Relaxed surfaces of ZnSi2HgAs4 (I-42m)

Miller indices refer to the conventional cell with roughly a = 5.6 Å, c = 11.6 Å. A slab's termination, or an adsorbate's site, needn't be the most stable one. Unless it was free, the lattice is the bulk crystal's, which may come from another functional.

A (001) slab (24 As, 6 Hg, 12 Si and 6 Zn atoms), relaxed in r2SCAN with the first 28 atoms held:
48
Lattice="5.5717 0 0 0 11.1434 0 0 0 31.7234" pbc="T T F"
As 4.107 1.465 11.375
As 1.465 4.107 11.375
As 4.107 7.037 11.375
As 1.465 9.678 11.375
Hg 0 0 12.931
Zn 2.786 2.786 12.931
Hg 0 5.572 12.931
Zn 2.786 8.358 12.931
As 1.465 1.465 14.487
As 4.107 4.107 14.487
As 1.465 7.037 14.487
As 4.107 9.678 14.487
Si 2.786 0 15.862
Si 0 2.786 15.862
Si 2.786 5.572 15.862
Si 0 8.358 15.862
As 4.251 1.321 17.236
As 1.321 4.251 17.236
As 4.251 6.892 17.236
As 1.321 9.823 17.236
Zn 0 0 18.792
Hg 2.786 2.786 18.792
Zn 0 5.572 18.792
Hg 2.786 8.358 18.792
As 1.321 1.321 20.348
As 4.251 4.251 20.348
As 1.321 6.892 20.348
As 4.251 9.823 20.348
Hg 1.412 9.328 6.262
Zn 0.102 11.038 7.981
As 1.604 1.601 8.538
As 4.646 4.66 8.562
As 0.923 6.485 8.571
As 3.959 9.555 8.566
Si 2.779 0.012 9.981
Si 0.05 2.842 9.969
Si 2.789 5.57 9.988
Si 5.521 8.299 9.98
Si 5.568 2.784 21.736
Si 2.837 5.514 21.743
Si 0.006 8.37 21.742
Si 2.736 0.056 21.755
As 3.711 1.875 23.161
As 1.863 3.7 23.153
As 4.397 6.77 23.157
As 1.181 9.96 23.185
Zn 2.682 8.253 23.743
Hg 1.372 6.541 25.458

A (001) slab (12 As, 3 Hg, 6 Si and 3 Zn atoms), relaxed in r2SCAN with the first 12 atoms held:
24
Lattice="5.5717 0 0 0 5.5717 0 0 0 30.1675" pbc="T T F"
As 1.465 1.465 11.375
As 4.107 4.107 11.375
Hg 0 0 12.931
Zn 2.786 2.786 12.931
As 4.107 1.465 14.487
As 1.465 4.107 14.487
Si 2.786 0 15.862
Si 0 2.786 15.862
As 1.321 1.321 17.236
As 4.251 4.251 17.236
Zn 0 0 18.792
Hg 2.786 2.786 18.792
Hg 2.786 2.786 5.259
Zn 0 0 8.137
As 3.978 1.594 8.539
As 1.594 3.978 8.539
Si 2.786 0 9.985
Si 0 2.786 9.985
As 4.291 1.281 20.342
As 1.281 4.291 20.342
Si 2.786 0 21.729
Si 0 2.786 21.729
As 1.87 1.87 23.125
As 3.702 3.702 23.125

A (211) slab (20 As, 5 Hg, 10 Si and 5 Zn atoms), relaxed in r2SCAN with the first 14 atoms held:
40
Lattice="7.0622 0 0 0.4685 10.5709 0 0 0 25.9713" pbc="T T F"
Hg 4.864 3.034 10.98
As 6.239 9.069 11.171
Si 4 9.837 11.589
As 5 5.435 11.945
Zn 2.666 6.068 12.199
As 3.573 1.456 12.579
Si 1.333 2.3 12.808
As 2.916 8.312 13.1
Hg 0.469 9.102 13.417
As 1.375 4.567 13.608
Si 6.198 5.334 14.027
As 0.135 0.933 14.382
Zn 4.864 1.566 14.636
As 6.239 7.525 15.017
As 6.948 2.944 7.242
As 5.97 0.708 7.687
Zn 5.312 4.536 7.914
As 5.459 6.907 8.061
As 3.326 3.281 8.627
Hg 3.031 7.045 8.72
Si 3.956 1.094 8.754
Si 1.056 3.586 9.239
As 2.995 9.89 9.439
Zn 0.593 10.502 9.686
As 1.238 5.88 10.106
Si 6.108 6.822 10.316
As 0.211 2.089 10.813
Si 4.005 8.449 15.122
As 5.197 3.843 15.574
Hg 2.566 4.507 15.982
As 3.591 0.081 16.071
Si 1.331 0.751 16.49
As 3.204 6.932 16.74
Si 6.993 4.182 17.145
Si 5.472 7.312 17.363
As 1.605 2.738 17.758
Hg 5.803 9.807 17.831
Zn 1.377 7.849 18.013
As 1.161 10.211 18.47
As 6.826 5.932 18.646

A (102) slab (24 As, 6 Hg, 12 Si and 6 Zn atoms), relaxed in r2SCAN:
48
Lattice="5.5717 0 0 0 16.1737 0 0 0 24.4653" pbc="T T F"
As 3.805 4.151 6.652
As 4.13 12.028 6.918
As 4.517 0.492 7.138
As 4.331 8.336 7.162
Hg 3.245 14.393 7.482
Zn 3.072 6.278 7.57
Si 3.086 2.274 7.737
Si 3.055 10.222 7.819
Hg 5.348 4.255 8.791
Zn 5.446 12.39 8.999
As 1.169 10.288 9.142
As 1.354 6.337 9.247
Si 5.491 8.236 9.235
Si 5.534 0.207 9.285
As 1.334 2.195 9.303
As 1.297 14.404 9.275
As 3.988 0.309 11.155
As 4.113 4.406 11.222
As 4.111 8.245 11.196
As 4.237 12.612 11.166
Si 2.696 14.447 11.244
Zn 2.734 2.425 11.31
Si 2.68 6.312 11.272
Hg 2.779 10.489 11.251
Hg 5.565 0.336 13.215
Si 5.466 4.513 13.193
As 1.327 6.419 13.243
Zn 5.52 8.4 13.155
Si 5.482 12.551 13.222
As 1.325 2.579 13.27
As 1.202 10.516 13.311
As 1.451 14.386 13.299
Si 2.705 2.589 15.23
As 4.139 4.488 15.219
As 4.119 8.63 15.162
Si 2.748 10.617 15.18
As 4.083 12.594 15.19
As 3.955 0.536 15.323
Zn 2.661 14.608 15.467
Hg 2.562 6.57 15.674
Si 0.269 0.602 16.646
Si 0.3 8.551 16.729
Zn 0.286 4.546 16.896
Hg 0.459 12.605 16.983
As 1.545 2.488 17.303
As 1.731 10.333 17.327
As 1.345 14.97 17.548
As 1.019 6.674 17.814

A (105) slab (20 As, 5 Hg, 10 Si and 5 Zn atoms), relaxed in r2SCAN with the first 17 atoms held:
40
Lattice="5.5717 0 0 -2.7859 15.1122 0 0 0 26.1837" pbc="T T F"
Si 2.786 13.681 10.852
As 1.465 9.363 11.177
Zn 2.786 4.841 11.392
As 1.465 0.319 11.606
Si 0 11.113 11.932
As 4.107 6.662 12.314
Hg 0 2.273 12.472
As 1.321 12.997 12.631
Si 2.786 8.545 13.013
As 1.465 4.227 13.338
Zn 0 14.818 13.553
As -1.321 10.296 13.767
Si 0 5.978 14.093
As 4.107 1.526 14.475
Hg 2.786 12.25 14.633
As 1.321 7.861 14.792
Si 2.786 3.41 15.174
As 1.821 2.048 7.858
Zn 0.172 0.477 8.114
As 1.342 14.204 8.981
Si 0.415 3.522 9.067
As 1.661 5.427 9.139
Si 2.9 1.024 9.784
Zn 3.002 10.521 9.98
As -1.032 12.171 9.965
As 4.145 2.986 10.425
Hg 0.268 7.005 10.48
As -1.289 14.225 15.453
Zn -0.102 9.585 15.833
As 4.421 5.009 15.987
Si 0.067 0.868 16.253
Hg 3.223 7.251 16.545
As 1.227 11.497 16.589
As 1.133 2.967 16.936
Si 0.098 13.472 17.301
Si 3.212 11.171 17.721
As -1.342 9.137 17.935
Hg 2.878 1.576 18.118
As 1.872 14.896 18.218
As -1.356 12.804 18.997
